Relaxed point defects in Y2MoO6 (C2/c)

Each is one defect in a periodic cell, named by the atoms that it adds and removes. Nearby atoms may have rearranged, and its site needn't be the most stable one. Unless it was free, the lattice is the bulk crystal's, which may come from another functional.

One interstitial Ni atom (Mo20NiO120Y40, charge +2, atomic moments summing to 2 μB), relaxed in r2SCAN:
181
Lattice="9.888 -5.5163 -5.0676 -4.7972 -5.5163 -10.1627 3.3938 11.0327 -10.1535" pbc="T T T"
Ni 8.07 -0.999 -24.112
O 6.438 0.25 -23.311
Y 4.771 1.3 -22.283
O 3.446 3.216 -21.526
Y 7.189 -1.24 -21.446
Y 9.76 1.245 -20.896
O 5.412 -0.183 -20.736
O 5.753 2.62 -20.737
Mo 4.156 3.963 -20.021
O 8.158 0.187 -19.898
O 7.83 -2.63 -19.828
Y 3.84 -1.289 -19.689
O 2.68 4.946 -19.659
O 8.285 3.079 -19.606
O 1.861 2.239 -19.123
Y 6.37 -4.046 -19.012
Y 6.367 1.195 -19.032
O 10.791 2.228 -19.008
O 1.837 -0.558 -18.494
O 4.387 3.09 -18.467
Y 8.907 -1.312 -18.348
Y 0.86 4.239 -18.327
O 4.906 -2.603 -18.212
O 4.575 0.202 -18.18
Mo 8.56 3.956 -18.065
O 7.27 5.163 -17.825
O 4.594 -5.161 -17.721
Mo 3.295 -3.96 -17.465
O 7.307 -0.21 -17.369
O -0.873 5.166 -17.357
O 6.962 2.592 -17.337
O 7.446 -3.092 -17.072
O 10.035 0.523 -17.091
Y 2.99 1.245 -17.135
O 1.85 6.088 -17.083
O -0.729 2.354 -17.042
O 1.099 -2.258 -16.565
Y 5.518 -6.966 -16.541
Y 5.521 -1.206 -16.499
O 1.793 3.231 -16.456
O 9.243 3.235 -16.528
Y 5.515 4.019 -16.497
O 3.588 -3.084 -15.918
O 1.009 0.522 -15.903
Y 8.045 1.248 -15.85
O 4.028 -8.396 -15.745
O 3.734 -0.214 -15.627
O 4.073 2.588 -15.648
O 11.915 5.18 -15.633
Mo 7.729 -3.972 -15.523
Mo -0.445 1.493 -15.507
O 6.424 -5.168 -15.282
O -1.764 0.311 -15.272
O 6.444 5.861 -15.284
O 3.739 -5.844 -15.185
O 3.769 5.15 -15.168
Mo 2.425 -7.021 -14.948
Mo 2.479 3.942 -14.916
O 6.124 -2.604 -14.796
O 6.463 0.2 -14.821
Y 10.185 4.24 -14.668
Y 2.14 -1.293 -14.611
O 1.016 4.915 -14.556
O 6.538 -7.918 -14.513
O 0.992 -6.055 -14.519
O -1.597 -2.447 -14.545
O 9.203 -0.562 -14.503
O 6.663 3.108 -14.536
Y 4.675 -9.445 -13.967
Y 4.662 -4.015 -13.953
O 8.422 -3.264 -13.997
O 0.249 2.236 -13.996
Y 4.668 6.99 -13.978
O 0.905 -3.262 -13.907
Y 4.666 1.175 -13.948
O 9.188 2.237 -13.874
O 2.791 -7.922 -13.402
O 0.135 -0.585 -13.369
O 2.748 3.074 -13.363
Y 7.174 -1.306 -13.296
O 8.367 4.953 -13.346
O 11.583 3.12 -13.248
O 3.205 8.407 -13.168
O 3.201 -2.604 -13.109
O 2.873 0.198 -13.089
Mo 6.905 -7.023 -12.969
Mo -1.314 -1.564 -12.994
Mo 6.888 3.969 -12.977
O -2.615 -0.358 -12.755
O 5.587 -5.849 -12.725
O 5.613 5.199 -12.723
O 2.92 5.828 -12.654
O 2.901 -5.166 -12.62
O 11.122 0.426 -12.612
Mo 1.6 -3.964 -12.378
Mo 1.6 7.011 -12.421
O -2.931 -2.915 -12.256
O 5.605 -0.193 -12.28
Mo 9.726 1.494 -12.334
O 5.305 2.633 -12.278
O 5.298 -8.404 -12.172
Y 1.288 1.273 -12.071
O 0.152 -4.948 -11.986
O 5.754 -3.083 -12.001
O 5.706 7.994 -11.952
O 8.312 0.517 -11.949
O -0.637 -2.272 -11.462
O 7.619 3.221 -11.485
Y 3.85 9.802 -11.548
Y 3.821 -6.963 -11.379
O 8.245 -2.258 -11.365
Y 3.812 -1.191 -11.418
O 0.051 3.252 -11.357
Y 3.81 4.019 -11.416
O 10.135 2.475 -10.884
O 7.526 6.038 -10.893
O 1.88 7.875 -10.889
O 7.476 -4.946 -10.83
O 1.877 -3.085 -10.824
O -0.713 0.56 -10.843
Y -1.893 -4.22 -10.743
Y 6.312 1.292 -10.742
O 2.352 2.601 -10.575
O 2.025 -0.207 -10.548
Mo 6.113 7.014 -10.501
Mo 6.029 -3.956 -10.446
O 4.735 -5.162 -10.19
O 4.719 5.942 -10.227
O 2.056 -5.861 -10.085
O 10.23 -0.317 -10.115
O 2.058 5.157 -10.086
Mo 8.94 -1.536 -9.85
Mo 0.756 3.96 -9.84
O -3.58 -5.268 -9.69
O 4.436 -2.599 -9.72
O 4.745 0.211 -9.741
Y 0.443 -1.285 -9.55
O 4.262 8.632 -9.591
O 7.484 -0.568 -9.456
O 4.914 3.105 -9.489
Y 2.969 -4.014 -8.882
O 6.721 -3.272 -8.906
Y 2.956 1.188 -8.875
Y 2.977 6.977 -8.883
O -0.816 -3.25 -8.83
O 7.398 2.263 -8.831
O 6.633 -6.111 -8.279
O 9.227 -2.421 -8.311
O -1.552 -0.541 -8.322
O 1.037 3.097 -8.282
Y 5.492 -1.273 -8.225
O 9.372 -5.316 -8.006
O 1.486 -2.612 -8.032
O 1.174 0.197 -8.009
Mo 5.193 3.96 -7.922
O 3.896 5.16 -7.68
O 1.194 -5.176 -7.56
Mo -0.08 -3.953 -7.315
O 3.907 -0.202 -7.201
O 3.596 2.607 -7.193
Y 7.768 -4.256 -7.021
Y -0.401 1.295 -6.999
O 4.046 -3.089 -6.928
O 6.647 0.572 -6.913
O -2.292 -2.241 -6.399
O 6.529 -2.23 -6.288
Y 2.117 -1.186 -6.336
Y 2.133 4.023 -6.342
O 5.792 -4.934 -5.757
O 0.194 -3.097 -5.756
Y 4.64 1.294 -5.682
O 0.328 -0.198 -5.47
O 0.664 2.618 -5.508
Mo 4.326 -3.947 -5.372
O 3.059 0.201 -4.662
O 2.755 -2.611 -4.63
Y -1.264 -1.288 -4.482
O 5.058 -3.243 -3.852
Y 1.275 1.214 -3.816
Y 3.816 -1.262 -3.138
O 2.231 -0.185 -2.107

One interstitial Ni atom (Mo20NiO120Y40), relaxed in r2SCAN:
181
Lattice="9.888 -5.5163 -5.0676 -4.7972 -5.5163 -10.1627 3.3938 11.0327 -10.1535" pbc="T T T"
O 6.272 0.191 -23.256
Y 4.689 1.277 -22.254
Y 7.218 -1.192 -21.567
O 3.452 3.258 -21.541
Y 9.743 1.285 -20.921
O 5.423 -0.201 -20.719
O 5.742 2.602 -20.747
Mo 4.151 3.967 -20.016
O 7.852 -2.6 -19.87
O 8.159 0.207 -19.908
Y 3.846 -1.298 -19.709
O 8.304 3.098 -19.642
O 2.698 4.948 -19.634
Y 6.347 1.181 -19.066
O 1.933 2.242 -19.092
Y 6.375 -4.017 -19.038
O 10.809 2.255 -19.015
O 1.857 -0.587 -18.469
O 4.404 3.092 -18.463
Y 8.892 -1.283 -18.365
Y 0.715 4.239 -18.39
O 4.898 -2.611 -18.195
O 4.564 0.198 -18.181
Mo 8.569 4 -18.1
O 4.607 -5.171 -17.696
Mo 3.311 -3.969 -17.468
O 7.28 -0.201 -17.389
O 6.918 2.63 -17.396
O -0.878 5.305 -17.379
Y 2.985 1.277 -17.164
O 7.453 -3.095 -17.084
O -0.726 2.424 -17.088
O 1.852 6.087 -17.084
O 10.061 0.659 -17.006
O 9.21 3.302 -16.564
Y 5.514 -7.024 -16.504
O 1.097 -2.269 -16.549
Y 5.496 -1.201 -16.5
Y 5.488 4.04 -16.517
O 1.765 3.274 -16.45
O 3.583 -3.096 -15.911
O 1.003 0.569 -15.922
Y 7.887 1.332 -15.893
O 4.049 -8.433 -15.651
O 4.053 2.602 -15.658
O 3.706 -0.211 -15.64
O 11.92 5.328 -15.63
Mo 7.718 -3.99 -15.536
Mo -0.449 1.545 -15.529
O 6.421 -5.193 -15.301
O -1.729 0.335 -15.264
O 6.432 5.853 -15.302
O 3.752 -5.87 -15.165
O 3.75 5.169 -15.167
Mo 2.461 -7.078 -14.93
Mo 2.453 3.966 -14.916
O 6.125 -2.623 -14.815
O 6.392 0.193 -14.841
Ni 10.292 0.615 -14.73
O 6.605 -7.954 -14.556
Y 2.135 -1.295 -14.623
O 6.621 3.066 -14.562
Y 10.345 4.224 -14.643
O 1.005 -6.102 -14.546
O -1.57 -2.444 -14.548
O 9.029 -0.783 -14.548
O 1.006 4.948 -14.518
O 9.245 2.11 -14.083
Y 4.669 -9.85 -13.963
Y 4.664 -4.033 -13.964
O 8.393 -3.338 -13.985
Y 4.642 1.191 -13.956
O 0.254 2.251 -14.012
Y 4.679 7.008 -13.973
O 0.924 -3.278 -13.922
O 2.727 -7.955 -13.374
O 0.151 -0.583 -13.375
O 2.745 3.087 -13.363
O 8.35 4.884 -13.403
Y 7.173 -1.318 -13.306
O 3.207 -2.607 -13.115
O 2.871 0.194 -13.093
O 11.405 2.92 -13.101
O 3.218 8.437 -13.149
Mo 6.879 -7.074 -13.005
Mo -1.309 -1.557 -12.996
Mo 6.869 3.951 -13.003
O 5.584 -5.868 -12.76
O -2.605 -0.356 -12.758
O 5.589 5.174 -12.762
O 2.909 -5.176 -12.63
O 2.934 5.876 -12.624
Mo 1.613 -3.973 -12.389
O 11.233 0.353 -12.405
Mo 9.89 1.548 -12.373
Mo 1.651 7.109 -12.417
O 5.283 -8.436 -12.273
O -2.906 -2.923 -12.279
O 5.614 -0.19 -12.285
O 5.29 2.616 -12.271
Y 1.281 1.268 -12.088
O 0.159 -4.951 -12.009
O 5.758 -3.086 -12.02
O 8.403 0.615 -12.046
O 5.759 7.939 -12.024
O -0.619 -2.259 -11.468
O 7.597 3.246 -11.491
Y 3.822 -7.017 -11.43
O 8.269 -2.244 -11.378
Y 3.825 -1.188 -11.424
O 0.097 3.248 -11.439
Y 3.824 4.043 -11.416
Y 3.814 9.839 -11.424
O -0.706 0.562 -10.856
O 7.496 6.079 -10.859
O 1.908 8.029 -10.877
O 7.487 -4.941 -10.85
Y -1.84 -4.241 -10.775
O 1.883 -3.091 -10.837
Y 6.361 1.281 -10.769
O 10.118 2.453 -10.806
O 2.035 -0.206 -10.554
O 2.36 2.602 -10.556
Mo 6.033 -3.965 -10.467
Mo 6.051 7.068 -10.469
O 4.735 -5.168 -10.228
O 4.759 5.866 -10.214
O 2.06 -5.866 -10.094
O 10.249 -0.365 -10.035
O 2.09 5.196 -10.047
Mo 0.783 3.841 -9.853
O -3.429 -5.314 -9.766
Mo 8.953 -1.564 -9.83
O 4.773 0.206 -9.752
O 4.44 -2.601 -9.735
O 4.456 8.438 -9.733
Y 0.443 -1.285 -9.545
O 7.502 -0.568 -9.472
O 4.913 3.088 -9.484
Y 2.969 -4.014 -8.896
O 6.728 -3.264 -8.939
Y 2.985 1.171 -8.87
O -0.783 -3.267 -8.848
O 7.41 2.245 -8.839
Y 3.043 7.015 -8.844
O 6.638 -6.071 -8.321
O 9.205 -2.437 -8.266
O -1.552 -0.59 -8.316
Y 5.514 -1.285 -8.232
O 1.025 3.055 -8.24
O 9.37 -5.319 -8.014
O 1.506 -2.605 -8.045
O 1.186 0.192 -8.016
Mo 5.206 3.947 -7.921
O 3.875 -5.836 -7.694
O 3.929 5.157 -7.659
O 1.202 -5.169 -7.562
Mo -0.092 -3.963 -7.317
O 3.923 -0.218 -7.216
O 3.608 2.582 -7.189
Y 7.791 -4.225 -7.008
Y -0.393 1.289 -7.005
O 4.061 -3.091 -6.942
O 6.657 0.563 -6.926
O -2.314 -2.256 -6.407
O 6.562 -2.254 -6.301
Y 2.127 -1.196 -6.35
Y 2.148 3.984 -6.307
O 5.791 -4.944 -5.774
O 0.189 -3.088 -5.766
Y 4.67 1.265 -5.685
O 0.339 -0.209 -5.482
O 0.654 2.59 -5.471
Mo 4.334 -3.973 -5.392
O 2.747 -2.609 -4.661
O 3.073 0.195 -4.679
Y -1.256 -1.277 -4.488
O 5.023 -3.287 -3.853
Y 1.282 1.171 -3.802
Y 3.807 -1.293 -3.151
O 2.221 -0.216 -2.139
